Relaxed structures: P4/nmm BaHBr(001) on C2/m CuNbO3(110)

2 cells of BaHBr(001) on 1 of CuNbO3(110), with [1-10] along [1-10]; the film is strained by +4.9% and −1.1% in the plane and −1.7% along its normal. The learned potential PET-MAD placed the film on the substrate, for up to three pairs of terminations. DFT then relaxed up to 6 Å on each side of the interface, with the rest of the substrate held and the rest of the film rigid, and the same atoms of each slab alone.

The interface (12 Ba, 12 Br, 16 Cu, 12 H, 16 Nb and 48 O atoms), relaxed in r2SCAN+rVV10:
116
Lattice="6.34 0 0 0.1782 6.6822 0 0 0 60.48" pbc="T T F"
O 5.029 2.11 7.461
O 1.868 6.198 8.531
O 4.343 4.659 8.718
O 0.819 3.576 8.829
Nb 5.327 2.837 8.976
Cu 2.504 1.007 9.134
Nb 2.397 4.598 9.176
Cu 5.104 6.234 9.44
O 3.296 2.572 9.688
O 5.754 1.14 10.024
O 2.518 4.735 11.051
O 5.162 3.301 11.295
Cu 3.436 6.253 11.602
O 1.467 2.174 11.735
Nb 3.247 2.834 11.779
Cu 5.875 4.878 11.854
Nb 6.096 1.383 12.013
O 4.009 1.133 12.238
O 0.35 6.369 12.437
O 3.314 3.71 13.411
O 5.967 2.222 13.806
O 2.766 6.279 14.686
Nb 3.24 4.61 15.149
O 5.272 4.775 15.079
Cu 3.376 1.073 15.355
O 1.5 3.758 15.442
Nb 6.135 3.011 15.484
Cu 5.967 6.359 15.773
O 4.085 2.654 15.95
O 0.253 1.257 16.343
O 3.404 4.825 17.171
O 5.912 3.428 17.564
Cu 4.208 6.406 17.742
Nb 3.862 3.071 18.03
O 2.157 2.324 18.072
Cu 0.28 5.009 18.159
O 4.725 1.307 18.435
Nb 0.417 1.472 18.365
O 1.069 6.485 18.828
O 4.03 3.86 19.709
O 0.342 2.372 20.103
O 3.481 6.429 20.984
Nb 3.955 4.76 21.447
O 5.987 4.925 21.377
Cu 4.092 1.224 21.653
O 2.216 3.908 21.74
Nb 0.51 3.161 21.782
Cu 0.342 6.509 22.07
O 4.8 2.804 22.248
O 0.969 1.407 22.641
O 4.119 4.975 23.469
O 0.287 3.578 23.862
Cu 4.924 6.556 24.039
Nb 4.577 3.221 24.328
O 2.872 2.474 24.37
Cu 0.996 5.159 24.457
O 5.44 1.457 24.733
Nb 1.133 1.622 24.663
O 1.784 6.635 25.126
O 4.745 4.01 26.006
O 1.058 2.522 26.401
O 4.181 6.537 27.363
O 0.338 5.063 27.67
Nb 4.601 4.843 27.781
Cu 4.789 1.351 27.948
Nb 1.134 3.323 28.076
O 2.881 4.036 28.08
Cu 1.024 6.626 28.36
O 5.505 2.928 28.499
O 1.691 1.492 28.905
O 4.842 5.1 29.802
O 0.998 3.693 30.198
Cu 5.667 6.655 30.415
O 3.549 2.504 30.66
Nb 5.263 3.366 30.732
Nb 1.833 1.671 30.831
Cu 1.649 5.306 30.828
O 6.196 1.582 31.032
O 2.206 0.078 31.651
O 5.299 3.943 32.373
Br 1.982 2.987 33.328
Br 5.161 0.035 33.764
Ba 2.165 6.526 34.624
Ba 5.226 3.174 34.824
H 0.524 1.525 36.12
H 3.513 1.529 36.109
H 0.594 4.82 36.061
H 3.608 4.826 36.068
Ba 5.325 6.526 37.407
Ba 2.057 3.174 37.546
Br 5.231 3.171 38.55
Br 2.15 6.513 38.55
Br 2.061 3.173 40.835
Br 5.32 6.514 40.835
Ba 5.23 3.171 41.91
Ba 2.149 6.512 41.91
H 0.428 1.501 43.299
H 3.599 1.503 43.299
H 0.518 4.844 43.299
H 3.688 4.842 43.299
Ba 2.06 3.172 44.689
Ba 5.319 6.514 44.689
Br 5.231 3.171 45.762
Br 2.15 6.513 45.762
Br 2.061 3.173 48.048
Br 5.32 6.514 48.048
Ba 5.227 3.174 49.107
Ba 2.146 6.515 49.107
H 0.425 1.5 50.482
H 3.599 1.505 50.482
H 0.518 4.846 50.482
H 3.684 4.841 50.482
Ba 2.062 3.177 51.848
Ba 5.321 6.519 51.848
Br 5.233 3.177 52.992
Br 2.152 6.518 52.992

The strained slab of P4/nmm BaHBr(001) alone (12 Ba, 12 Br and 12 H atoms), relaxed in r2SCAN+rVV10:
36
Lattice="6.34 0 0 0.1782 6.6822 0 0 0 33.6" pbc="T T F"
Br 2.063 3.14 7.116
Br 5.322 6.487 7.121
Ba 5.229 3.147 8.256
Ba 2.15 6.492 8.254
H 0.428 1.478 9.614
H 3.6 1.471 9.615
H 0.515 4.812 9.615
H 3.688 4.816 9.619
Ba 2.06 3.149 10.982
Ba 5.32 6.491 10.983
Br 5.231 3.143 12.043
Br 2.15 6.484 12.043
Br 2.061 3.144 14.328
Br 5.32 6.485 14.328
Ba 5.23 3.142 15.402
Ba 2.15 6.483 15.402
H 0.429 1.472 16.791
H 3.599 1.474 16.791
H 0.518 4.815 16.791
H 3.688 4.813 16.791
Ba 2.061 3.144 18.181
Ba 5.32 6.485 18.181
Br 5.231 3.143 19.255
Br 2.15 6.484 19.255
Br 2.061 3.144 21.54
Br 5.32 6.485 21.54
Ba 5.227 3.145 22.599
Ba 2.146 6.486 22.599
H 0.425 1.471 23.975
H 3.599 1.476 23.974
H 0.519 4.817 23.974
H 3.684 4.812 23.975
Ba 2.062 3.149 25.341
Ba 5.321 6.49 25.341
Br 5.233 3.148 26.484
Br 2.152 6.489 26.484

The interface (12 Ba, 12 Br, 16 Cu, 12 H, 16 Nb and 48 O atoms), relaxed in r2SCAN+rVV10:
116
Lattice="6.34 0 0 0.1782 6.6822 0 0 0 60.48" pbc="T T F"
O 2.152 4.808 7.289
O 4.489 3.447 7.724
Cu 2.86 6.419 7.718
Cu 5.193 5.119 7.826
O 0.738 2.466 7.942
O 5.731 0.064 8.072
O 3.358 1.391 8.133
Nb 2.476 3.261 8.18
Nb 5.354 1.785 8.466
O 2.53 3.653 9.98
O 5.346 2.052 10.339
O 1.981 6.176 11.297
O 4.552 4.629 11.639
Nb 2.528 4.519 11.732
Cu 2.633 0.952 11.944
O 0.779 3.616 12.019
Nb 5.434 2.862 12.069
Cu 5.243 6.211 12.346
O 3.383 2.518 12.506
O 5.878 1.107 12.913
O 2.688 4.675 13.741
O 5.197 3.278 14.134
Cu 3.493 6.256 14.312
O 1.441 2.174 14.642
Nb 3.146 2.921 14.6
Cu 5.905 4.859 14.729
Nb 6.042 1.322 14.935
O 4.01 1.157 15.005
O 0.354 6.335 15.398
O 3.314 3.71 16.279
O 5.967 2.222 16.673
O 2.766 6.279 17.554
O 5.272 4.775 17.947
Nb 3.24 4.61 18.016
Cu 3.376 1.073 18.223
O 1.5 3.758 18.31
Nb 6.135 3.011 18.352
Cu 5.967 6.359 18.64
O 4.085 2.654 18.818
O 0.253 1.257 19.211
O 3.404 4.825 20.039
O 5.912 3.428 20.432
Cu 4.208 6.406 20.609
O 2.157 2.324 20.94
Nb 3.862 3.071 20.898
Cu 0.28 5.009 21.027
Nb 0.417 1.472 21.233
O 4.725 1.307 21.303
O 1.069 6.485 21.696
O 4.03 3.86 22.576
O 0.342 2.372 22.971
O 3.481 6.429 23.852
O 5.987 4.925 24.245
Nb 3.955 4.76 24.314
Cu 4.092 1.224 24.521
Nb 0.51 3.161 24.65
O 2.216 3.908 24.607
Cu 0.342 6.509 24.938
O 4.8 2.804 25.116
O 0.969 1.407 25.509
O 4.119 4.975 26.336
O 0.289 3.565 26.741
Cu 4.93 6.55 26.888
Nb 4.557 3.198 27.153
O 2.845 2.506 27.27
Cu 1.018 5.144 27.293
O 5.417 1.45 27.594
Nb 1.11 1.633 27.583
O 1.797 6.629 27.92
O 4.77 4.072 28.813
O 1.06 2.386 29.371
Nb 4.734 4.436 30.666
O 0.383 4.815 30.906
O 4.36 6.176 30.904
O 2.995 3.668 31.111
Nb 1.226 2.925 31.169
Cu 4.845 1.136 31.401
Cu 1.036 6.458 31.401
O 5.542 2.852 31.675
O 1.508 1.335 32.092
Br 1.567 3.995 33.902
Br 4.678 0.467 34.041
Ba 1.513 0.598 34.869
Ba 4.769 3.846 34.968
H 3.126 2.236 36.304
H 6.323 2.23 36.313
H 3.205 5.521 36.3
H 6.401 5.517 36.32
Ba 4.677 0.522 37.662
Ba 1.596 3.888 37.714
Br 1.509 0.533 38.757
Br 4.768 3.874 38.757
Br 4.678 0.534 41.042
Br 1.598 3.875 41.042
Ba 1.508 0.533 42.116
Ba 4.767 3.874 42.116
H 3.135 2.205 43.505
H 6.305 2.204 43.506
H 3.224 5.545 43.506
H 6.394 5.546 43.505
Ba 4.678 0.534 44.895
Ba 1.597 3.875 44.895
Br 1.509 0.533 45.969
Br 4.768 3.874 45.969
Br 4.678 0.534 48.254
Br 1.598 3.875 48.254
Ba 1.504 0.536 49.313
Ba 4.763 3.877 49.313
H 3.136 2.208 50.688
H 6.301 2.203 50.689
H 3.22 5.544 50.689
H 6.395 5.549 50.688
Ba 4.68 0.539 52.055
Ba 1.599 3.88 52.055
Br 1.51 0.538 53.198
Br 4.77 3.88 53.198
